Relaxed surfaces of LiSn2As2 (R-3m)

Miller indices refer to the conventional cell with roughly a = 4.0 Å, c = 25.4 Å. A slab's termination, or an adsorbate's site, needn't be the most stable one. Unless it was free, the lattice is the bulk crystal's, which may come from another functional.

A (01-15) slab (12 As, 6 Li and 12 Sn atoms), relaxed in r2SCAN+rVV10:
30
Lattice="3.9857 0 0 1.9929 10.2276 0 0 0 28.9561" pbc="T T F"
As 3.986 0.438 7.009
As 3.986 4.468 7.28
Li 1.993 2.325 7.393
Sn 1.993 6.249 7.498
Sn 3.986 9.074 7.581
Li 3.986 0.572 9.728
Sn 3.986 4.257 9.978
As 1.993 2.463 10.157
As 3.986 8.8 10.284
Sn 1.993 7.017 10.401
Sn 1.993 2.31 12.818
As 3.986 0.531 13.018
As 1.993 6.724 13.035
Li 3.986 8.729 13.11
Sn 3.986 4.925 13.242
Sn 3.986 0.517 15.714
Li 1.993 6.941 15.846
As 3.986 4.911 15.938
As 3.986 8.946 15.921
Sn 1.993 3.132 16.138
Sn 3.986 8.653 18.555
As 1.993 6.87 18.672
As 1.993 2.98 18.799
Sn 3.986 1.185 18.979
Li 3.986 4.871 19.228
Sn 1.993 6.596 21.375
Sn 3.986 9.421 21.458
Li 1.993 3.117 21.563
As 3.986 0.974 21.676
As 3.986 5.004 21.947

A (11-26) slab (12 As, 6 Li and 12 Sn atoms), relaxed in r2SCAN+rVV10 with the first 12 atoms held:
30
Lattice="6.9035 0 0 2.3012 9.3485 0 0 0 24.6875" pbc="T T F"
As 3.452 6.579 10.337
As 4.602 2.772 10.745
Sn 8.054 7.833 10.928
Li 2.301 4.25 11.442
Sn 3.452 0.668 11.957
As 6.904 5.729 12.139
As 1.151 1.922 12.548
Sn 4.602 6.983 12.73
Li 5.753 3.401 13.245
Sn 2.301 9.167 13.76
As 3.452 4.88 13.942
As 4.602 1.072 14.351
As 6.137 2.484 6.982
Sn 9.011 9.301 7.706
Sn 3.624 2.126 8.31
Li 1.885 5.727 8.383
As 7.021 7.56 8.387
As 0.949 3.364 8.535
Sn 4.782 8.749 9.225
Li 5.895 5.003 9.7
Sn 6.881 1.527 10.225
Sn 8.077 6.124 14.463
Li 2.159 2.649 14.988
Sn 5.574 8.251 15.463
As 7.105 4.287 16.153
As 1.033 0.092 16.3
Li 6.17 1.924 16.305
Sn 4.431 5.525 16.378
Sn 8.248 7.699 16.981
As 1.917 5.167 17.706

A (10-14) slab (10 As, 5 Li and 10 Sn atoms), relaxed in r2SCAN+rVV10:
25
Lattice="3.9857 0 0 0 9.6275 0 0 0 28.8864" pbc="T T F"
Sn 2.739 0.136 7.45
As 1.425 4.638 8.14
Sn 3.393 2.88 8.405
Li 0 6.773 9.06
As 0.724 9.217 9.212
As 2.01 5.578 10.355
Sn 0.121 1.567 10.954
Li 1.766 8.098 11.481
Sn 0.038 4.69 11.993
As 2.114 0.932 12.597
As 3.869 7.098 13.202
Sn 2.084 3.216 14.071
Li 3.976 9.624 14.473
Sn 1.881 6.406 14.882
As 0.096 2.522 15.749
As 1.853 8.691 16.355
Sn 3.929 4.93 16.958
Li 2.199 1.521 17.478
Sn 3.845 8.057 17.999
As 1.957 4.041 18.595
As 3.24 0.403 19.746
Li 3.965 2.848 19.891
Sn 0.57 6.742 20.547
As 2.538 4.983 20.809
Sn 1.225 9.484 21.509

A (0001) slab (4 As, 2 Li and 4 Sn atoms), relaxed in r2SCAN+rVV10:
10
Lattice="3.9857 0 0 -1.9929 3.4518 0 0 0 28.7785" pbc="T T F"
Sn 0 0 7.231
As 1.993 1.151 8.625
Li 0 2.301 10.11
As 0 0 11.807
Sn 1.993 1.151 13.191
Sn 0 2.301 15.587
As 0 0 16.972
Li 1.993 1.151 18.669
As 0 2.301 20.153
Sn 0 0 21.547

A (0 1 -1 20) slab (18 As, 9 Li and 18 Sn atoms), relaxed in r2SCAN+rVV10:
45
Lattice="3.9857 0 0 0 24.5162 0 0 0 27.8887" pbc="T T F"
Sn 0 2.214 7.563
As 1.993 3.827 7.819
Sn 1.993 23.235 8.218
As 0 0.236 9.292
Li 0 5.102 9.312
Sn 0 19.91 9.557
Li 1.993 2.085 10.177
As 1.993 6.817 10.334
As 1.993 21.537 10.337
Sn 1.993 16.699 10.772
As 0 3.517 11.549
Sn 0 8.123 11.552
Li 0 22.898 11.598
As 0 18.271 11.7
Sn 0 13.415 11.774
Sn 1.993 5.1 12.459
As 1.993 0.22 12.573
Li 1.993 19.874 12.705
As 1.993 14.931 12.801
Sn 1.993 10.199 13.19
Sn 0 1.75 13.515
Li 0 16.633 13.944
As 0 21.457 13.924
As 0 11.809 13.965
Sn 0 7 14.374
Sn 1.993 23.068 14.699
As 1.993 18.335 15.088
Li 1.993 13.393 15.184
As 1.993 8.53 15.316
Sn 1.993 3.65 15.429
Sn 0 19.852 16.115
As 0 14.995 16.189
Sn 0 0.627 16.336
As 0 5.233 16.34
Li 0 10.368 16.29
Sn 1.993 16.567 17.117
As 1.993 1.933 17.555
As 1.993 11.73 17.552
Li 1.993 6.665 17.712
Sn 0 13.356 18.332
Li 0 3.649 18.577
As 0 8.514 18.597
Sn 1.993 10.032 19.671
As 1.993 4.924 20.07
Sn 0 6.536 20.326

A (0 1 -1 14) slab (28 As, 14 Li and 28 Sn atoms), relaxed in r2SCAN+rVV10 with the first 24 atoms held:
70
Lattice="7.9715 0 0 0 18.1929 0 0 0 25.5127" pbc="T T F"
As 0 7.246 11.041
As 3.986 7.246 11.041
As 1.993 13.859 11.263
As 5.979 13.859 11.263
Sn 0 2.526 11.953
Sn 3.986 2.526 11.953
Li 1.993 9.024 11.954
Li 5.979 9.024 11.954
Sn 0 15.522 11.955
Sn 3.986 15.522 11.955
As 1.993 4.189 12.646
As 5.979 4.189 12.646
As 0 10.803 12.867
As 3.986 10.803 12.867
Li 0 5.968 13.559
Li 3.986 5.968 13.559
Sn 1.993 12.466 13.56
Sn 5.979 12.466 13.56
Sn 1.993 17.663 13.558
Sn 5.979 17.663 13.558
As 0 1.133 14.25
As 3.986 1.133 14.25
As 1.993 7.747 14.471
As 5.979 7.747 14.471
As 3.986 13.55 7.191
As 0.002 13.558 7.204
Li 7.971 0.244 7.554
Sn 1.991 12.036 7.69
Sn 5.982 12.045 7.703
As 1.991 1.841 8.007
As 5.979 1.838 8.006
Sn 0.001 8.412 8.544
Sn 3.986 8.414 8.546
Li 2.042 15.083 8.841
Li 5.928 15.093 8.843
Sn 3.987 3.259 9.032
Sn 7.969 3.26 9.057
As 1.992 10.12 9.392
As 5.981 10.119 9.391
As 0 16.78 9.545
As 3.984 16.802 9.578
Sn 2.004 0.295 10.258
Sn 5.966 0.293 10.263
Sn 1.985 5.58 10.356
Sn 5.987 5.58 10.355
Li 3.985 11.849 10.441
Li 0.003 11.859 10.443
Li 1.99 3.133 15.07
Li 5.98 3.143 15.072
Sn 0.008 9.412 15.157
Sn 3.978 9.412 15.158
Sn 3.998 14.699 15.25
Sn 7.96 14.697 15.255
As 5.981 16.383 15.935
As 1.993 16.405 15.967
As 0.001 4.873 16.121
As 3.984 4.873 16.122
Sn 1.996 11.732 16.456
Sn 5.977 11.733 16.48
Li 4.036 18.092 16.67
Li 7.922 18.102 16.672
Sn 1.992 6.58 16.969
Sn 5.979 6.578 16.967
As 0.002 13.151 17.506
As 3.986 13.154 17.507
Sn 3.982 2.947 17.81
Sn 0.001 2.957 17.823
Li 1.994 14.748 17.959
As 1.991 1.434 18.309
As 5.979 1.443 18.322

A (1 1 -2 15) slab (16 As, 8 Li and 16 Sn atoms), relaxed in r2SCAN+rVV10:
40
Lattice="6.9035 0 0 -1.1506 13.0689 0 0 0 23.8574" pbc="T T F"
As 5.793 10.355 7.305
Sn -0.117 12.811 7.339
As 4.829 4.962 7.449
Sn 2.666 3.274 7.469
Li 4.684 7.685 7.699
Sn 3.563 11.128 8.528
As -0.183 4.005 8.566
As 2.344 8.697 8.644
Sn 5.861 1.453 8.874
Li 1.113 6.331 9.102
Sn 0.074 9.79 9.677
As 3.453 2.25 9.804
Sn 1.047 12.966 10.095
Li 4.508 4.814 10.166
As 5.769 7.412 10.167
Sn 3.38 8.282 11.078
As -0.032 0.858 11.28
Sn 4.613 11.463 11.362
Li 1.216 3.274 11.457
As 2.301 5.838 11.474
Li 4.537 1.898 12.4
As 2.302 12.404 12.383
Sn -0.01 6.778 12.495
As 5.785 4.314 12.577
Sn 1.222 9.959 12.779
Li 1.245 0.358 13.691
As 5.737 10.83 13.69
Sn 3.556 5.275 13.763
As 2.3 2.923 14.054
Sn 4.528 8.451 14.18
Li 3.489 11.91 14.756
Sn -0.108 3.719 14.983
As 2.258 9.544 15.213
As 5.936 1.168 15.292
Sn 1.039 7.113 15.33
Li -0.082 10.556 16.159
As 0.924 0.21 16.408
Sn 3.087 1.898 16.389
Sn 4.719 5.431 16.518
As 5.713 7.886 16.553

A (1 0 -1 19) slab (36 As, 18 Li and 36 Sn atoms), relaxed in r2SCAN+rVV10 with the first 36 atoms held:
90
Lattice="7.9715 0 0 -1.9929 23.4396 0 0 0 25.4875" pbc="T T F"
Sn 0 1.056 10.788
Sn 3.986 1.056 10.788
Li 1.993 9.658 10.876
Li 5.979 9.658 10.876
Sn 0 18.26 10.964
Sn 3.986 18.26 10.964
As 0 15.613 11.426
As 3.986 15.613 11.426
As 1.993 6.922 11.571
As 5.979 6.922 11.571
Sn 1.993 4.276 12.033
Sn 5.979 4.276 12.033
Li 0 12.877 12.121
Li 3.986 12.877 12.121
Sn 1.993 21.479 12.209
Sn 5.979 21.479 12.209
As 1.993 18.833 12.672
As 5.979 18.833 12.672
As 0 10.141 12.816
As 3.986 10.141 12.816
Sn 0 7.495 13.278
Sn 3.986 7.495 13.278
Li 1.993 16.096 13.366
Li 5.979 16.096 13.366
Sn 1.993 1.259 13.454
Sn 5.979 1.259 13.454
As 0 22.052 13.917
As 3.986 22.052 13.917
As 1.993 13.36 14.061
As 5.979 13.36 14.061
Sn 1.993 10.714 14.524
Sn 5.979 10.714 14.524
Li 0 19.316 14.612
Li 3.986 19.316 14.612
Sn 0 4.478 14.7
Sn 3.986 4.478 14.7
Sn 1.919 8.315 7.292
Sn 6.085 8.259 7.327
Li 6.002 23.139 7.579
As 6.846 5.713 7.747
As 1.214 5.762 7.724
As 2.051 20.745 7.811
As 6.066 20.591 7.885
Sn -1.195 18.049 8.206
Sn 0.045 12.047 8.4
Sn 3.967 11.644 8.466
Sn 1.854 18.232 8.462
Li 6.022 3.243 8.611
Li 1.973 3.331 8.594
As 0.008 9.388 8.794
As 4.003 8.868 8.92
As 1.993 0.621 9.035
As 6 0.483 9.079
Sn 4.027 21.222 9.522
Sn 0.081 21.41 9.521
Sn 2.027 14.987 9.694
Sn 5.952 15.071 9.721
Li 3.971 6.409 9.812
Li 0.015 7.002 9.814
As 5.965 12.378 10.155
As -0.005 3.696 10.345
As 3.999 3.723 10.292
As 2.026 12.304 10.255
As 3.991 1.838 15.143
As -0.013 1.811 15.196
As -0.034 16.67 15.232
As 3.999 16.595 15.332
Li 1.978 21.972 15.674
Li 5.994 22.565 15.676
Sn 4.013 13.902 15.767
Sn -0.034 13.987 15.794
Sn 1.911 7.564 15.967
Sn 5.937 7.752 15.966
As 5.958 5.051 16.409
As 1.992 4.913 16.452
As 5.961 20.106 16.567
As 1.985 19.585 16.693
Li 2.013 2.203 16.894
Li 5.935 2.292 16.876
Sn 0.139 10.742 17.026
Sn 5.997 17.329 17.022
Sn 1.947 16.927 17.088
Sn 3.187 10.924 17.282
As 3.898 8.382 17.603
As -0.058 8.229 17.676
As 3.119 23.261 17.741
As 0.779 23.212 17.763
Li 3.962 5.835 17.909
Sn 0.074 20.658 18.195
Sn 3.879 20.714 18.161

A (0 1 -1 17) slab (16 As, 8 Li and 16 Sn atoms), relaxed in r2SCAN+rVV10 with the first 16 atoms held:
40
Lattice="3.9857 0 0 1.9929 21.3096 0 0 0 24.8486" pbc="T T F"
Li 1.993 2.3 10.37
As 3.986 18.736 10.695
Sn 3.986 8.779 10.86
Sn 3.986 13.961 11.249
As 3.986 4.004 11.414
Li 1.993 20.441 11.739
As 1.993 15.568 12.065
Sn 1.993 5.611 12.23
Sn 1.993 10.793 12.619
As 1.993 0.836 12.784
Li 3.986 17.272 13.109
As 3.986 12.399 13.435
Sn 3.986 2.442 13.599
Sn 3.986 7.625 13.989
As 1.993 18.977 14.153
Li 1.993 14.104 14.479
As 1.993 13.555 7.253
Sn 3.986 2.461 7.633
As 1.993 4.078 7.551
Li 1.993 8.836 8.018
Sn 3.986 20.164 8.346
Sn 3.986 14.897 8.375
As 3.986 10.308 8.642
Li 3.986 5.376 9.149
As 3.986 0.488 9.302
Sn 1.993 11.964 9.417
Sn 1.993 17.121 9.869
As 1.993 7.151 10.009
As 1.993 9.253 14.839
Sn 3.986 20.592 14.979
Sn 1.993 4.44 15.432
As 3.986 15.916 15.546
Li 3.986 11.027 15.699
As 3.986 6.095 16.206
Sn 3.986 1.507 16.474
Sn 1.993 17.55 16.503
Li 1.993 7.568 16.831
Sn 3.986 13.942 17.216
As 1.993 12.325 17.298
As 1.993 2.848 17.596

A (0 1 -1 11) slab (12 As, 6 Li and 12 Sn atoms), relaxed in r2SCAN+rVV10 with the first 14 atoms held:
30
Lattice="3.9857 0 0 1.9929 15.2215 0 0 0 26.3353" pbc="T T F"
As 3.986 5.606 11.012
Sn 1.993 12.501 10.975
Sn 1.993 7.333 11.525
As 3.986 14.227 11.489
Li 3.986 0.871 12.209
As 1.993 2.736 12.929
Sn 3.986 9.631 12.893
Sn 3.986 4.463 13.442
As 1.993 11.357 13.406
Li 3.986 13.222 14.126
Sn 1.993 6.761 14.81
As 1.993 15.087 14.847
As 3.986 8.487 15.324
Sn 1.993 1.593 15.36
As 1.993 4.892 7.006
Sn 3.986 3.535 7.829
Li 3.986 6.696 8.504
Sn 3.986 15.136 8.879
As 1.993 8.521 9.049
As 3.986 1.684 9.581
Sn 3.986 10.076 9.91
Li 1.993 3.57 10.478
Li 1.993 10.524 15.857
Sn 3.986 4.018 16.425
As 3.986 12.409 16.754
As 1.993 5.572 17.286
Sn 1.993 14.179 17.456
Li 3.986 7.398 17.831
Sn 3.986 10.558 18.506
As 1.993 9.202 19.329

A (0 1 -1 23) slab (40 As, 20 Li and 40 Sn atoms), relaxed in r2SCAN+rVV10 with the first 34 atoms held:
100
Lattice="7.9715 0 0 1.9929 27.7817 0 0 0 24.9386" pbc="T T F"
As 1.993 6.36 10.525
As 5.979 6.36 10.525
Sn 1.993 16.284 11.343
Sn 5.979 16.284 11.343
As 1.993 21.09 11.262
As 5.979 21.09 11.262
Li 1.993 25.972 11.419
Li 5.979 25.972 11.419
Sn 3.986 7.877 11.495
Sn 7.971 7.877 11.495
As 3.986 3.072 11.575
As 7.971 3.072 11.575
As 3.986 17.802 12.313
As 7.971 17.802 12.313
Sn 3.986 12.996 12.393
Sn 7.971 12.996 12.393
Sn 1.993 4.589 12.545
Sn 5.979 4.589 12.545
Li 3.986 22.684 12.469
Li 7.971 22.684 12.469
As 3.986 27.565 12.626
As 7.971 27.565 12.626
Sn 1.993 9.708 13.444
Sn 5.979 9.708 13.444
As 1.993 14.514 13.363
As 5.979 14.514 13.363
Li 1.993 19.396 13.52
Li 5.979 19.396 13.52
Sn 3.986 1.302 13.596
Sn 7.971 1.302 13.596
As 1.993 24.277 13.677
As 5.979 24.277 13.677
As 3.986 11.226 14.414
As 7.971 11.226 14.414
As 3.986 16.331 7.316
As 7.972 16.311 7.332
Sn 3.986 1.961 7.464
Sn 7.973 1.962 7.467
Li 7.972 11.588 7.592
As 1.994 3.568 7.902
As 5.979 3.567 7.9
Sn 3.987 26.22 8.148
Sn 7.971 26.222 8.16
As 2.024 12.946 8.333
As 5.948 12.943 8.338
Sn 1.993 17.513 8.589
Sn 5.979 17.513 8.588
Li 2.007 8.225 8.753
Li 5.964 8.225 8.755
As 1.997 27.738 9.214
As 5.976 27.74 9.215
Sn 7.971 14.447 9.277
Sn 3.986 14.498 9.284
Sn 1.994 22.905 9.252
Sn 5.978 22.905 9.252
Li 3.99 4.663 9.413
Li 7.97 4.667 9.414
As 3.985 9.685 9.478
As 7.971 9.694 9.455
Li 1.994 1.69 10.112
Li 5.979 1.688 10.111
As 3.986 24.443 10.213
As 7.972 24.439 10.218
Sn 3.986 19.56 10.28
Sn 7.971 19.562 10.287
Sn 2.014 11.28 10.408
Sn 5.958 11.275 10.415
Sn 4.006 6.31 14.523
Sn 7.951 6.305 14.531
As 3.985 20.929 14.721
As 7.971 20.924 14.725
Sn 3.986 25.805 14.652
Sn 7.971 25.808 14.659
Li 3.986 15.897 14.828
Li 7.971 15.896 14.826
As 1.993 7.891 15.484
As 5.979 7.9 15.461
Li 1.995 12.919 15.525
Li 5.975 12.922 15.526
Sn 1.993 3.139 15.662
Sn 5.978 3.088 15.654
As 1.989 17.629 15.725
As 5.981 17.628 15.724
Sn 1.991 22.462 15.686
Sn 5.979 22.463 15.687
Li 4 9.361 16.183
Li 7.957 9.361 16.186
Sn 3.985 0.073 16.35
Sn 7.971 0.072 16.35
As 4.017 4.643 16.601
As 7.941 4.639 16.605
Sn 3.986 19.145 16.778
Sn 7.97 19.147 16.791
As 3.985 14.019 17.039
As 7.97 14.018 17.036
Li 1.992 5.998 17.347
Sn 1.991 15.624 17.471
Sn 5.978 15.625 17.475
As 1.992 1.274 17.606
As 5.979 1.254 17.623

A (0 1 -1 14) slab (14 As, 7 Li and 14 Sn atoms), relaxed in r2SCAN+rVV10 with the first 15 atoms held:
35
Lattice="3.9857 0 0 0 18.1929 0 0 0 27.1171" pbc="T T F"
As 0 4.69 11.263
Sn 1.993 6.354 11.955
Sn 1.993 11.55 11.953
Li 0 18.048 11.954
As 0 13.214 12.646
As 1.993 1.634 12.867
Sn 0 3.297 13.56
Sn 0 8.494 13.558
Li 1.993 14.992 13.559
As 1.993 10.157 14.25
As 0 16.771 14.471
Sn 1.993 0.241 15.164
Sn 1.993 5.438 15.162
Li 0 11.936 15.163
As 0 7.101 15.855
Sn 0 2.879 7.466
As 1.993 4.516 7.583
Sn 1.993 17.705 8.708
Li 0 5.983 8.81
As 0 1.189 9.495
As 1.993 7.786 9.621
Li 1.993 3.086 10.095
Sn 0 14.635 10.334
Sn 0 9.249 10.629
As 1.993 16.305 11.042
As 1.993 13.679 16.075
Sn 0 2.542 16.488
Sn 0 15.349 16.784
Li 1.993 8.706 17.022
As 1.993 4.006 17.496
As 0 10.603 17.623
Li 0 5.808 18.307
Sn 1.993 12.279 18.409
As 1.993 7.276 19.534
Sn 0 8.913 19.651
